Relaxed point defects in Ca6Sn2NF (Fm-3m)

Each is one defect in a periodic cell, named by the atoms that it adds and removes. Nearby atoms may have rearranged, and its site needn't be the most stable one. Unless it was free, the lattice is the bulk crystal's, which may come from another functional.

Sn in place of one F atom (Ca30F4N5Sn11, charge -3), loosely relaxed in r2SCAN:
50
Lattice="0 9.7804 0 -9.7804 4.8902 -4.8902 -4.8902 4.8902 9.7804" pbc="T T T"
F -9.776 9.78 -4.883
Ca -9.739 14.674 -2.551
Sn -7.398 7.285 -2.527
Sn -7.403 12.284 -2.526
Ca -4.873 4.898 -2.377
Ca -9.817 9.783 -2.343
Ca -7.252 4.919 -0.018
N -4.888 4.889 -0.001
Ca -2.519 4.868 0.018
Ca -4.841 7.122 0.007
Ca -9.831 7.426 -0.001
Ca -12.179 9.788 -0.01
N -9.9 9.781 0.037
Ca -7.581 9.766 0.007
Sn -4.888 9.783 0
Ca -2.195 9.803 -0.005
Ca -9.815 12.138 -0.003
Ca -4.921 12.436 -0.009
F -9.78 14.675 -0.013
Ca -4.905 4.891 2.375
Ca -9.804 9.784 2.369
Sn -12.225 12.23 2.443
Sn -12.227 17.117 2.444
Sn -2.38 2.503 2.524
Sn -7.409 7.29 2.507
Sn -2.372 7.284 2.524
Sn -7.404 12.278 2.505
Ca -9.754 14.671 2.483
Ca -4.857 9.789 2.694
Ca -9.782 7.25 4.842
N -14.546 9.783 4.849
Ca -9.785 12.315 4.84
Ca -12.152 14.677 4.843
N -9.823 14.674 4.76
F -4.905 4.893 4.894
Ca -4.888 7.426 4.933
Ca -12.267 9.777 4.896
F -9.762 9.781 4.88
Ca -7.224 9.783 4.922
Ca -2.513 9.782 4.936
Ca -14.616 12.137 4.888
Ca -4.887 12.142 4.939
Ca -7.442 14.673 4.855
Ca -14.633 17.208 4.891
N -4.842 9.782 5.015
Ca -9.812 14.67 7.081
Sn -7.264 7.392 7.272
Ca -4.914 9.783 7.292
Sn -7.264 12.175 7.273
Ca -4.87 4.891 7.407

Sn in place of one F atom (Ca30F4N5Sn11, charge -2, atomic moments summing to 0.5 μB), loosely relaxed in r2SCAN:
50
Lattice="0 9.7804 0 -9.7804 4.8902 -4.8902 -4.8902 4.8902 9.7804" pbc="T T T"
F -9.778 9.78 -4.877
Sn -7.374 7.3 -2.511
Sn -7.388 12.269 -2.518
Ca -9.727 14.671 -2.535
Ca -4.871 4.898 -2.38
Ca -9.828 9.784 -2.356
Ca -7.255 4.924 -0.018
N -4.888 4.893 0
Ca -2.521 4.861 0.016
Ca -4.841 7.129 0.014
Ca -9.856 7.422 -0.007
Ca -7.629 9.748 0.007
Ca -12.197 9.794 -0.015
N -9.919 9.78 0.027
Sn -4.887 9.782 -0.002
Ca -2.151 9.82 -0.009
Ca -9.821 12.138 -0.007
Ca -4.928 12.437 -0.017
F -9.78 14.676 -0.015
Ca -4.904 4.888 2.379
Ca -9.826 9.783 2.365
Sn -12.222 12.228 2.444
Sn -12.225 17.118 2.441
Sn -2.4 2.487 2.509
Sn -7.391 7.296 2.492
Sn -2.386 7.295 2.513
Sn -7.379 12.263 2.488
Ca -9.744 14.672 2.469
Ca -4.846 9.782 2.736
N -9.808 14.674 4.746
Ca -9.772 7.255 4.823
Ca -9.783 12.31 4.818
Ca -12.148 14.686 4.82
Ca -7.436 14.67 4.849
F -4.91 4.893 4.897
N -14.531 9.785 4.862
Ca -12.251 9.772 4.903
F -9.759 9.783 4.88
Ca -7.232 9.785 4.924
Ca -14.591 12.143 4.892
Ca -14.624 17.208 4.895
Ca -4.897 7.422 4.951
N -4.86 9.783 5.032
Ca -2.52 9.773 4.958
Ca -4.887 12.147 4.958
Ca -9.819 14.675 7.042
Sn -7.278 7.381 7.282
Ca -4.924 9.783 7.309
Sn -7.287 12.193 7.287
Ca -4.842 4.892 7.414

Sn in place of one N atom (Ca30F5N4Sn11, charge -1), loosely relaxed in r2SCAN:
50
Lattice="0 9.7804 0 -9.7804 4.8902 -4.8902 -4.8902 4.8902 9.7804" pbc="T T T"
Ca -4.861 4.89 -2.352
Sn -7.296 7.358 -2.405
Sn -7.297 12.197 -2.407
Ca -9.764 9.783 -2.31
Ca -9.762 14.667 -2.195
Ca -7.226 4.902 0.041
N -4.897 4.889 0.001
Ca -2.577 4.872 0.017
Ca -0.021 7.126 -0.006
Ca -4.918 7.238 0.002
Ca -9.776 7.433 0.048
Ca -12.124 9.79 -0.032
N -9.774 9.78 0.014
Ca -7.414 9.77 -0.003
F -5.012 9.784 0.037
Ca -2.686 9.804 0.004
Ca -4.945 12.323 0
Ca -9.757 12.128 0.052
F -9.719 14.669 0.13
Ca -9.74 9.778 2.344
Ca -4.873 4.888 2.361
Sn -7.332 7.337 2.442
Sn -12.189 12.249 2.411
Sn -7.331 12.222 2.444
Sn -12.192 17.089 2.41
Sn -2.472 2.47 2.477
Sn -2.475 7.31 2.476
Ca -4.924 9.782 2.543
Ca -9.791 14.671 2.525
F -4.945 4.891 4.757
Ca -4.906 7.432 4.834
F -9.652 9.775 4.849
Ca -4.888 12.126 4.84
Ca -7.438 14.658 4.846
Ca -9.72 7.237 4.885
Sn -14.666 9.78 4.888
Ca -11.978 9.757 4.883
Ca -7.25 9.789 4.889
N -4.89 9.779 4.873
Ca -2.54 9.769 4.918
Ca -9.744 12.322 4.885
Ca -14.641 12.431 4.892
Ca -12.087 14.686 4.87
N -9.767 14.67 4.885
Ca -4.902 4.892 7.082
Ca -4.901 9.776 7.196
Ca -9.802 14.669 7.238
Sn -7.367 7.361 7.293
Sn -7.367 12.201 7.291
F -4.889 9.779 9.779

Sn in place of one Ca atom (Ca29F5N5Sn11, charge +2), relaxed in r2SCAN:
50
Lattice="0 9.7804 0 -9.7804 4.8902 -4.8902 -4.8902 4.8902 9.7804" pbc="T T T"
F -9.772 9.777 -4.885
Ca -9.737 14.663 -2.5
Ca -4.953 4.884 -2.409
Sn -7.35 7.303 -2.424
Sn -7.36 12.252 -2.431
Ca -9.789 9.775 -2.348
Ca -2.539 4.876 -0.053
Ca -12.136 9.781 -0.074
N -4.889 4.886 -0.021
Ca -4.863 7.241 -0.016
Ca -9.778 7.421 0.033
Ca -0.006 7.388 -0.003
N -9.779 9.777 0.009
F -4.894 9.778 -0.016
Ca -2.33 9.783 -0.015
Ca -9.774 12.133 0.04
Ca -4.871 12.312 -0.02
F -9.8 14.665 0.033
Ca -7.245 4.892 0.066
Ca -7.438 9.77 0.102
Ca -4.874 4.886 2.343
Sn -2.43 2.432 2.428
Sn -7.33 7.328 2.434
Sn -2.425 7.342 2.424
Ca -9.863 9.779 2.432
Sn -12.259 12.197 2.435
Sn -7.322 12.221 2.433
Sn -12.254 17.144 2.437
Ca -4.862 9.776 2.514
Ca -9.773 14.666 2.56
Ca -2.511 9.773 4.812
F -4.886 4.889 4.872
Ca -9.811 7.302 4.906
Ca -4.899 7.412 4.861
N -14.637 9.773 4.883
Sn -12.463 9.755 4.86
F -9.466 9.784 4.894
Ca -7.196 9.782 4.883
N -4.826 9.779 4.892
Ca -4.89 12.145 4.866
Ca -14.655 12.159 4.894
Ca -9.826 12.251 4.903
Ca -12.143 14.673 4.906
N -9.809 14.668 4.89
Ca -7.441 14.661 4.877
Ca -4.904 9.772 7.246
Ca -9.751 14.664 7.242
Sn -7.316 7.319 7.33
Sn -7.321 12.231 7.332
Ca -4.897 4.888 7.374

Sn in place of one Ca atom (Ca29F5N5Sn11, charge -2, atomic moments summing to 0.9 μB), loosely relaxed in r2SCAN:
50
Lattice="0 9.7804 0 -9.7804 4.8902 -4.8902 -4.8902 4.8902 9.7804" pbc="T T T"
Ca -9.609 14.666 -2.526
Ca -5.126 4.887 -2.45
Sn -7.36 7.462 -2.282
Ca -9.726 9.775 -2.311
Sn -7.364 12.089 -2.281
Ca -2.536 4.881 -0.094
Ca -4.885 7.254 -0.055
Ca -12.157 9.774 -0.098
Ca -4.887 12.304 -0.06
N -4.905 4.888 -0.034
Ca -9.795 7.421 0.047
F -4.828 9.778 0.033
Ca -2.268 9.78 -0.018
Ca -9.79 12.131 0.048
F -9.75 14.668 -0.016
Ca -7.258 4.888 0.081
N -9.839 9.776 0.079
Ca -7.492 9.773 0.196
Ca -4.876 4.883 2.323
Sn -12.244 12.358 2.296
Sn -12.242 16.982 2.297
Sn -2.422 2.445 2.398
Sn -2.421 7.318 2.396
Sn -7.333 7.313 2.471
Ca -10.087 9.781 2.474
Ca -4.857 9.779 2.491
Sn -7.332 12.24 2.469
Ca -9.83 14.665 2.547
F -4.872 4.887 4.845
N -4.847 9.78 4.829
Ca -2.502 9.772 4.755
Ca -9.952 7.31 4.907
Ca -4.876 7.42 4.865
N -14.617 9.775 4.891
Sn -12.382 9.753 4.921
F -9.425 9.782 4.904
Ca -7.196 9.782 4.873
Ca -14.52 12.148 4.878
Ca -4.874 12.138 4.872
Ca -9.962 12.244 4.907
F -14.658 14.666 4.879
Ca -12.163 14.671 4.903
N -9.836 14.667 4.912
Ca -7.483 14.663 4.917
Ca -14.534 17.181 4.876
Ca -4.816 9.775 7.198
Sn -7.306 7.31 7.33
Sn -7.311 12.239 7.332
Ca -9.839 14.668 7.282
Ca -4.719 4.889 7.405

Sn in place of one Ca atom (Ca29F5N5Sn11, charge -4), loosely relaxed in r2SCAN:
50
Lattice="0 9.7804 0 -9.7804 4.8902 -4.8902 -4.8902 4.8902 9.7804" pbc="T T T"
Ca -9.472 14.664 -2.554
Ca -5.266 4.886 -2.466
Ca -4.98 9.778 -2.48
Ca -9.696 9.775 -2.3
Sn -7.357 7.528 -2.187
Sn -7.361 12.014 -2.174
Ca -2.527 4.889 -0.121
Ca -4.88 7.256 -0.071
Ca -4.878 12.297 -0.077
N -4.907 4.885 -0.023
Ca -2.221 9.774 -0.014
F -9.725 14.672 -0.036
Ca -7.26 4.888 0.14
Ca -9.799 7.422 0.061
N -9.866 9.772 0.096
F -4.805 9.772 0.056
Ca -9.801 12.126 0.062
Ca -7.52 9.776 0.266
Sn -12.237 12.432 2.207
Sn -12.237 16.922 2.211
Ca -4.872 4.883 2.321
Sn -2.42 2.451 2.382
Sn -2.42 7.312 2.386
Sn -7.344 7.311 2.491
Ca -10.208 9.785 2.496
Ca -4.873 9.782 2.478
Sn -7.34 12.244 2.491
Ca -9.868 14.665 2.542
Ca -2.383 4.877 4.736
Ca -2.501 9.777 4.68
F -4.86 4.884 4.825
N -4.865 9.778 4.801
Ca -10.054 7.334 4.925
Ca -4.874 7.422 4.87
N -14.604 9.775 4.884
Sn -12.344 9.765 4.894
F -9.432 9.777 4.914
Ca -7.213 9.779 4.885
Ca -14.423 12.126 4.863
Ca -4.88 12.134 4.881
Ca -10.054 12.222 4.919
F -14.648 14.667 4.874
Ca -12.173 14.67 4.91
N -9.863 14.667 4.918
Ca -7.513 14.668 4.931
Ca -14.426 17.204 4.867
Ca -4.777 9.775 7.173
Sn -7.303 7.311 7.333
Sn -7.308 12.239 7.332
Ca -4.599 4.889 7.413

Sn in place of one Ca atom (Ca29F5N5Sn11, charge +1, atomic moments summing to 0.5 μB), relaxed in r2SCAN:
50
Lattice="0 9.7804 0 -9.7804 4.8902 -4.8902 -4.8902 4.8902 9.7804" pbc="T T T"
Ca -9.731 14.663 -2.499
Ca -4.973 4.886 -2.42
Sn -7.364 7.348 -2.411
Sn -7.367 12.212 -2.415
Ca -9.791 9.776 -2.341
Ca -2.542 4.877 -0.059
Ca -12.144 9.782 -0.059
N -4.897 4.885 -0.027
Ca -4.867 7.241 -0.022
Ca -9.781 7.419 0.032
N -9.795 9.777 0.027
F -4.889 9.777 -0.014
Ca -2.318 9.784 -0.01
Ca -9.776 12.132 0.038
Ca -4.874 12.31 -0.024
F -9.795 14.664 0.024
Ca -7.25 4.892 0.06
Ca -7.45 9.771 0.109
Ca -4.874 4.886 2.337
Sn -2.429 2.436 2.427
Sn -7.321 7.328 2.433
Sn -2.427 7.335 2.424
Ca -9.885 9.778 2.438
Sn -12.26 12.241 2.421
Sn -7.318 12.227 2.43
Sn -12.256 17.104 2.422
Ca -4.86 9.778 2.508
Ca -9.769 14.668 2.559
Ca -2.512 9.774 4.821
F -4.885 4.887 4.875
Ca -9.831 7.299 4.898
Ca -4.897 7.411 4.859
N -14.621 9.772 4.89
Sn -12.428 9.753 4.883
F -9.444 9.782 4.892
Ca -7.19 9.783 4.876
N -4.83 9.777 4.876
Ca -4.889 12.141 4.863
Ca -14.642 12.16 4.89
Ca -9.843 12.251 4.898
F -14.668 14.665 4.89
Ca -12.149 14.675 4.901
N -9.811 14.666 4.896
Ca -7.448 14.661 4.884
Ca -14.661 17.165 4.885
Ca -4.894 9.775 7.235
Ca -9.757 14.665 7.245
Sn -7.314 7.314 7.334
Sn -7.318 12.238 7.338
Ca -4.876 4.888 7.382

Sn in place of one Ca atom (Ca29F5N5Sn11, charge -1, atomic moments summing to 0.4 μB), loosely relaxed in r2SCAN:
50
Lattice="0 9.7804 0 -9.7804 4.8902 -4.8902 -4.8902 4.8902 9.7804" pbc="T T T"
Ca -9.655 14.661 -2.512
Ca -5.076 4.886 -2.441
Sn -7.374 7.417 -2.366
Sn -7.378 12.126 -2.362
Ca -9.75 9.775 -2.319
Ca -2.548 4.881 -0.087
Ca -12.154 9.78 -0.091
Ca -4.888 12.304 -0.052
N -4.907 4.888 -0.034
Ca -4.885 7.251 -0.049
Ca -9.797 7.418 0.038
F -4.847 9.779 0.01
Ca -2.285 9.781 -0.02
Ca -9.791 12.135 0.045
F -9.765 14.668 0.003
Ca -7.258 4.887 0.071
N -9.829 9.777 0.066
Ca -7.487 9.771 0.163
Ca -4.88 4.884 2.327
Sn -12.245 12.322 2.348
Sn -2.429 2.443 2.405
Sn -2.427 7.323 2.401
Sn -12.243 17.018 2.355
Sn -7.329 7.319 2.454
Ca -10.068 9.779 2.475
Ca -4.855 9.775 2.495
Sn -7.327 12.234 2.454
Ca -9.805 14.667 2.55
F -4.867 4.887 4.85
N -4.838 9.778 4.845
Ca -2.506 9.77 4.796
Ca -9.868 7.298 4.897
Ca -4.881 7.415 4.868
N -14.609 9.775 4.898
F -9.422 9.784 4.905
Ca -7.187 9.781 4.857
Ca -4.873 12.139 4.871
Ca -14.615 12.163 4.876
Ca -9.876 12.257 4.893
F -14.66 14.667 4.88
Ca -12.153 14.67 4.899
N -9.812 14.668 4.906
Ca -7.45 14.661 4.912
Ca -14.626 17.167 4.872
Sn -12.39 9.769 5.004
Ca -4.853 9.775 7.207
Sn -7.306 7.314 7.332
Sn -7.31 12.235 7.336
Ca -9.807 14.667 7.264
Ca -4.718 4.891 7.411

Sn in place of one Ca atom (Ca29F5N5Sn11, charge -3, atomic moments summing to 0.5 μB), loosely relaxed in r2SCAN:
50
Lattice="0 9.7804 0 -9.7804 4.8902 -4.8902 -4.8902 4.8902 9.7804" pbc="T T T"
Ca -5.212 4.882 -2.453
Ca -9.53 14.661 -2.54
Ca -9.714 9.776 -2.308
Sn -7.354 7.501 -2.242
Sn -7.358 12.04 -2.229
Ca -2.545 4.884 -0.103
Ca -4.879 7.256 -0.065
Ca -4.879 12.297 -0.068
N -4.914 4.886 -0.025
Ca -9.804 7.421 0.049
F -4.809 9.775 0.039
Ca -2.248 9.779 -0.011
F -9.746 14.67 -0.016
Ca -7.265 4.887 0.129
N -9.858 9.775 0.083
Ca -9.799 12.131 0.052
Ca -7.516 9.772 0.235
Ca -4.87 4.883 2.323
Sn -12.24 12.393 2.259
Sn -12.241 16.948 2.265
Sn -2.419 2.45 2.386
Sn -2.418 7.317 2.383
Sn -7.336 7.311 2.481
Ca -10.175 9.782 2.491
Ca -4.863 9.777 2.484
Sn -7.333 12.243 2.48
Ca -9.847 14.665 2.546
Ca -2.382 4.887 4.742
Ca -2.503 9.773 4.709
F -4.87 4.887 4.832
N -4.856 9.78 4.819
Ca -9.962 7.316 4.917
Ca -4.873 7.422 4.873
N -14.612 9.776 4.886
Sn -12.367 9.773 4.92
F -9.431 9.779 4.911
Ca -7.205 9.782 4.872
Ca -14.509 12.14 4.863
Ca -4.871 12.136 4.876
Ca -9.967 12.239 4.91
F -14.652 14.667 4.87
Ca -12.166 14.67 4.909
N -9.844 14.667 4.918
Ca -7.485 14.662 4.925
Ca -14.514 17.19 4.866
Ca -4.803 9.776 7.182
Sn -7.299 7.307 7.329
Sn -7.306 12.241 7.334
Ca -9.847 14.667 7.292
Ca -4.628 4.892 7.412

Ca in place of one F atom (Ca31F4N5Sn10, charge +1), loosely relaxed in r2SCAN:
50
Lattice="0 9.7804 0 -9.7804 4.8902 -4.8902 -4.8902 4.8902 9.7804" pbc="T T T"
Ca -9.781 7.254 -4.825
Ca -9.787 12.309 -4.834
N -9.784 14.67 -4.833
Ca -6.194 9.746 -2.496
Sn -7.502 7.148 -2.362
Sn -7.476 12.372 -2.374
Ca -9.793 14.661 -2.434
Ca -4.881 4.892 -2.322
Ca -9.833 9.781 -2.266
N -4.863 4.893 0.005
Ca -2.49 4.895 0.004
Ca -4.889 7.282 -0.012
Ca -4.888 12.284 -0.01
Ca -7.236 4.891 0.088
Ca -9.807 7.421 0.071
Ca -12.157 9.788 0.054
N -9.821 9.781 0.113
Ca -9.804 12.142 0.077
F -9.817 14.662 0.133
Ca -2.311 9.776 0.309
Ca -7.496 9.784 0.356
Ca -4.76 4.899 2.339
Sn -2.434 2.474 2.508
Sn -7.361 7.318 2.513
Sn -2.427 7.306 2.508
Ca -9.905 9.782 2.468
Sn -12.218 12.229 2.505
Sn -7.352 12.247 2.502
Sn -12.214 17.127 2.502
Ca -4.861 9.776 2.555
Ca -9.786 14.673 2.575
Ca -12.229 14.689 4.602
Ca -7.3 14.657 4.566
F -4.881 4.894 4.855
Ca -4.869 7.427 4.911
Ca -7.221 9.795 4.889
N -4.861 9.787 4.883
Ca -2.519 9.777 4.918
Ca -4.858 12.143 4.904
F -14.639 14.684 4.902
Ca -9.768 7.254 5
Ca -12.345 9.779 4.983
F -9.798 9.781 4.971
Ca -9.774 12.308 4.997
N -9.797 14.67 5.147
Ca -4.877 9.8 7.238
Ca -8.48 14.706 7.239
Sn -7.195 12.102 7.348
Sn -7.162 7.519 7.354
Ca -4.847 4.895 7.491

Ca in place of one F atom (Ca31F4N5Sn10, charge +3), relaxed in r2SCAN:
50
Lattice="0 9.7804 0 -9.7804 4.8902 -4.8902 -4.8902 4.8902 9.7804" pbc="T T T"
Ca -9.757 7.23 -4.794
F -9.715 9.854 -4.814
N -9.791 14.621 -4.846
Ca -5.578 8.72 -2.641
Ca -9.896 14.548 -2.465
Sn -7.191 12.036 -2.383
Ca -4.896 4.881 -2.27
Sn -7.681 6.934 -2.301
Ca -9.777 9.736 -2.32
Ca -0.027 7.402 0.015
Ca -12.17 9.793 0.019
N -9.819 9.754 0.025
Ca -9.807 12.109 0.042
Ca -7.268 4.855 0.106
N -4.896 4.88 0.108
Ca -2.515 4.902 0.106
Ca -9.845 7.377 0.055
Ca -7.501 9.733 0.135
Ca -2.329 9.767 0.083
F -9.838 14.582 0.094
Ca -4.888 7.172 0.222
Ca -4.903 12.366 0.221
Ca -9.843 9.789 2.354
Sn -2.481 2.411 2.512
Ca -4.862 4.902 2.46
Sn -7.354 7.324 2.497
Sn -2.446 7.318 2.514
Sn -12.218 12.224 2.484
Sn -7.341 12.192 2.47
Ca -9.813 14.617 2.51
Sn -12.264 17.139 2.461
Ca -4.907 9.76 2.646
Ca -9.871 7.325 4.571
Ca -9.715 12.21 4.634
Ca -7.399 14.564 4.742
F -9.804 9.763 4.843
Ca -12.174 14.735 4.784
F -4.933 4.885 4.934
Ca -2.545 9.738 4.927
Ca -12.338 9.787 4.938
Ca -7.254 9.763 4.946
Ca -4.889 12.151 4.905
Ca -4.914 7.432 4.976
N -4.9 9.807 4.952
N -9.788 14.656 4.984
Ca -9.1 15.743 7.073
Ca -4.793 9.874 7.301
Sn -7.49 12.39 7.385
Ca -4.9 4.928 7.463
Sn -6.979 7.719 7.504

Ca in place of one F atom (Ca31F4N5Sn10, charge -1), loosely relaxed in r2SCAN:
50
Lattice="0 9.7804 0 -9.7804 4.8902 -4.8902 -4.8902 4.8902 9.7804" pbc="T T T"
F -9.764 9.796 -4.88
Ca -9.784 7.25 -4.832
Ca -9.77 12.304 -4.837
N -9.788 14.663 -4.838
Ca -6.159 9.627 -2.454
Sn -7.566 7.126 -2.361
Sn -7.472 12.353 -2.383
Ca -9.793 14.627 -2.445
Ca -4.89 4.898 -2.323
Ca -9.799 9.8 -2.272
N -4.862 4.898 0.007
Ca -2.5 4.901 -0.006
Ca -4.898 7.294 -0.046
Ca -12.152 9.778 0.048
Ca -4.896 12.286 -0.044
Ca -7.245 4.875 0.065
Ca -9.79 7.418 0.058
N -9.822 9.783 0.122
Ca -9.818 12.139 0.086
F -9.82 14.652 0.129
Ca -7.5 9.799 0.348
Ca -2.325 9.77 0.281
Ca -4.771 4.911 2.335
Sn -2.43 2.478 2.5
Sn -7.353 7.331 2.51
Sn -2.437 7.311 2.507
Ca -9.913 9.765 2.481
Ca -4.867 9.779 2.549
Sn -12.217 12.228 2.498
Sn -7.36 12.245 2.511
Sn -12.205 17.125 2.494
Ca -9.785 14.69 2.598
Ca -7.304 14.668 4.6
Ca -12.218 14.672 4.661
F -4.875 4.891 4.846
Ca -4.859 7.439 4.916
Ca -7.218 9.795 4.899
N -4.842 9.797 4.884
Ca -2.511 9.789 4.929
Ca -4.857 12.147 4.897
Ca -9.801 7.237 5.05
Ca -12.344 9.786 4.992
F -9.806 9.774 4.967
Ca -9.741 12.314 5.026
N -9.783 14.666 5.092
Ca -4.86 9.833 7.243
Sn -7.107 7.548 7.345
Sn -7.177 12.113 7.333
Ca -8.533 14.804 7.256
Ca -4.866 4.87 7.489

Ca in place of one F atom (Ca31F4N5Sn10, charge -3), relaxed in r2SCAN:
50
Lattice="0 9.7804 0 -9.7804 4.8902 -4.8902 -4.8902 4.8902 9.7804" pbc="T T T"
Sn -7.492 12.158 -2.601
Ca -9.818 14.607 -2.557
Sn -7.399 7.271 -2.454
Ca -9.783 9.717 -2.333
Ca -4.723 12.318 -1.287
Ca -7.234 4.719 -0.058
N -4.886 4.7 -0.014
Ca -2.539 4.696 0.045
F -0.039 4.8 -0.014
Ca -4.872 7.17 0.018
Ca -9.694 7.377 -0.011
Ca -0.114 7.376 0.01
Ca -12.102 9.678 0.021
N -9.749 9.744 0.029
Ca -7.363 9.845 -0.001
Ca -2.424 9.876 -0.023
Ca -9.784 12.085 0.032
F -9.746 14.597 0.013
Ca -5.033 12.321 1.214
Sn -2.409 7.257 2.447
Ca -9.766 9.681 2.378
Sn -12.221 12.186 2.445
Sn -12.229 17.058 2.449
Ca -4.902 5.195 2.481
Sn -7.352 7.29 2.479
Ca -9.767 14.682 2.532
Sn -2.309 2.395 2.613
Ca -4.832 9.5 2.574
Sn -7.555 12.174 2.677
Ca -9.91 12.27 4.745
F -4.808 4.853 4.894
Ca -9.838 7.202 4.932
Ca -12.346 9.666 4.894
Ca -7.224 9.693 4.882
N -4.838 9.723 4.908
F -9.843 9.789 4.857
Ca -2.486 9.8 4.918
Ca -4.839 12.085 4.871
N -9.825 14.614 4.871
Ca -7.444 14.607 4.916
Ca -12.18 14.69 4.87
Ca -4.754 7.372 5.005
Sn -7.082 7.252 7.101
Ca -4.892 9.77 7.248
Ca -9.821 14.352 7.205
Ca -9.769 10.134 7.303
Sn -7.297 12.186 7.303
Ca -4.89 4.792 7.411
Ca -4.869 7.191 9.739
N -4.911 14.636 9.762

Ca in place of one F atom (Ca31F4N5Sn10, charge +2, atomic moments summing to 0.3 μB), relaxed in r2SCAN:
50
Lattice="0 9.7804 0 -9.7804 4.8902 -4.8902 -4.8902 4.8902 9.7804" pbc="T T T"
Ca -9.796 12.298 -4.853
Ca -9.782 7.238 -4.849
F -9.727 9.774 -4.805
Ca -9.905 14.656 -2.511
Sn -7.539 7.158 -2.389
Sn -7.534 12.363 -2.386
Ca -4.913 4.879 -2.251
Ca -9.843 9.765 -2.344
Ca -9.828 7.391 0.02
Ca -12.147 9.77 0.022
N -9.792 9.767 -0.013
Ca -7.454 9.764 -0.044
Ca -2.365 9.774 -0.044
N -0.031 9.767 0.002
Ca -9.823 12.143 0.019
Ca -7.288 4.882 0.061
N -4.909 4.877 0.122
Ca -2.533 4.871 0.073
F -9.825 14.655 0.103
Ca -4.893 7.165 0.326
Ca -4.904 12.369 0.325
Ca -9.758 9.771 2.3
Sn -2.468 2.434 2.501
Ca -4.92 4.877 2.499
Sn -7.348 7.325 2.482
Sn -2.467 7.322 2.505
Sn -12.226 12.212 2.461
Sn -7.348 12.214 2.483
Ca -9.814 14.655 2.545
Sn -12.227 17.105 2.461
Ca -4.913 9.77 2.633
Ca -9.797 7.358 4.512
Ca -9.796 12.176 4.523
F -9.799 9.767 4.78
Ca -4.88 7.42 4.948
Ca -12.34 9.764 4.938
N -4.883 9.769 4.941
Ca -2.533 9.765 4.921
Ca -4.876 12.118 4.949
F -4.926 4.877 4.964
Ca -7.242 9.769 4.978
Ca -12.159 14.662 4.994
Ca -7.428 14.653 4.984
N -9.793 14.658 5.128
Ca -9.799 13.34 7.18
Ca -9.769 15.991 7.165
Ca -4.791 9.772 7.312
Ca -4.853 4.879 7.449
Sn -7.144 7.478 7.415
Sn -7.165 12.064 7.409

Ca in place of one F atom (Ca31F4N5Sn10, charge -2, atomic moments summing to 0.4 μB), loosely relaxed in r2SCAN:
50
Lattice="0 9.7804 0 -9.7804 4.8902 -4.8902 -4.8902 4.8902 9.7804" pbc="T T T"
Sn -7.539 12.152 -2.535
Ca -9.818 14.617 -2.547
Sn -7.398 7.281 -2.429
Ca -9.812 9.721 -2.344
Ca -4.713 2.584 -1.457
Ca -7.266 4.745 -0.058
N -4.906 4.697 -0.008
Ca -2.544 4.691 0.041
F -0.037 4.803 -0.003
Ca -4.865 7.18 0.033
Ca -9.721 7.386 -0.011
Ca -0.125 7.374 0.024
Ca -12.114 9.666 0.025
N -9.771 9.74 0.029
N -0.013 9.733 -0.004
Ca -7.389 9.829 -0.032
Ca -2.404 9.882 -0.047
Ca -9.833 12.095 0.032
F -9.755 14.607 0.011
Ca -5.046 12.264 1.099
Sn -2.43 7.242 2.447
Ca -9.753 9.716 2.37
Ca -4.916 5.117 2.458
Sn -7.337 7.281 2.466
Sn -12.208 12.19 2.452
Sn -12.214 17.06 2.458
Sn -2.353 2.397 2.575
Ca -4.859 9.49 2.599
Ca -9.761 14.718 2.554
Sn -7.503 12.212 2.652
Ca -9.898 12.284 4.72
F -9.837 9.846 4.814
F -4.819 4.83 4.885
Ca -12.33 9.64 4.914
Ca -7.226 9.683 4.944
N -4.848 9.721 4.923
Ca -2.489 9.795 4.939
Ca -14.611 12.078 4.856
Ca -4.871 12.078 4.885
N -9.816 14.627 4.896
Ca -12.17 14.725 4.871
Ca -9.795 7.249 4.975
Ca -4.718 7.353 4.993
Ca -7.439 14.628 4.952
Sn -6.965 7.198 7.126
Ca -9.822 14.306 7.208
Ca -4.866 9.742 7.27
Ca -9.823 10.184 7.307
Sn -7.309 12.157 7.313
Ca -4.83 4.78 7.424

Ca in place of one N atom (Ca31F5N4Sn10, charge +1, atomic moments summing to 0.8 μB), relaxed in r2SCAN:
50
Lattice="0 9.7804 0 -9.7804 4.8902 -4.8902 -4.8902 4.8902 9.7804" pbc="T T T"
Ca -9.739 7.303 -4.83
F -9.747 9.734 -4.785
Ca -9.581 12.1 -4.482
Sn -7.343 7.305 -2.421
Sn -7.29 12.184 -2.367
Ca -9.735 14.74 -2.378
Ca -5.024 4.793 -2.314
Ca -9.665 9.648 -2.309
Ca -12.055 9.802 -0.216
N -4.918 4.868 0.042
Ca -2.555 4.862 0.012
Ca -4.864 7.231 0.025
N -9.744 9.775 0.015
Ca -9.74 12.15 0.004
Ca -4.973 12.326 0.039
F -9.75 14.726 0.025
Ca -7.257 4.935 0.08
Ca -9.785 7.425 0.112
Ca -7.412 9.755 0.065
F -4.931 9.801 0.096
Ca -2.592 9.987 0.414
Ca -4.891 4.876 2.371
Sn -2.388 7.404 2.437
Ca -9.814 9.814 2.362
Sn -11.977 12.499 2.45
Sn -2.428 2.484 2.517
Sn -7.344 7.361 2.464
Sn -7.341 12.258 2.486
Sn -12.355 17.226 2.516
Ca -5.017 9.942 2.596
Ca -9.668 14.709 2.583
Ca -4.893 7.524 4.65
F -4.658 5.138 4.702
F -9.821 9.698 4.841
Ca -9.722 7.226 4.927
Ca -12.202 9.721 4.91
Ca -7.292 9.756 4.901
N -4.919 9.833 4.911
Ca -2.55 9.847 4.935
Ca -9.777 12.306 4.892
Ca -12.065 14.672 4.885
Ca -4.93 12.203 5.012
N -9.73 14.681 4.95
Ca -7.357 14.654 4.989
Ca -4.239 5.593 7.032
Sn -7.707 11.803 7.228
Ca -4.919 9.745 7.265
Ca -9.749 14.626 7.297
Sn -7.208 7.159 7.455
Ca -5.826 13.66 8.099
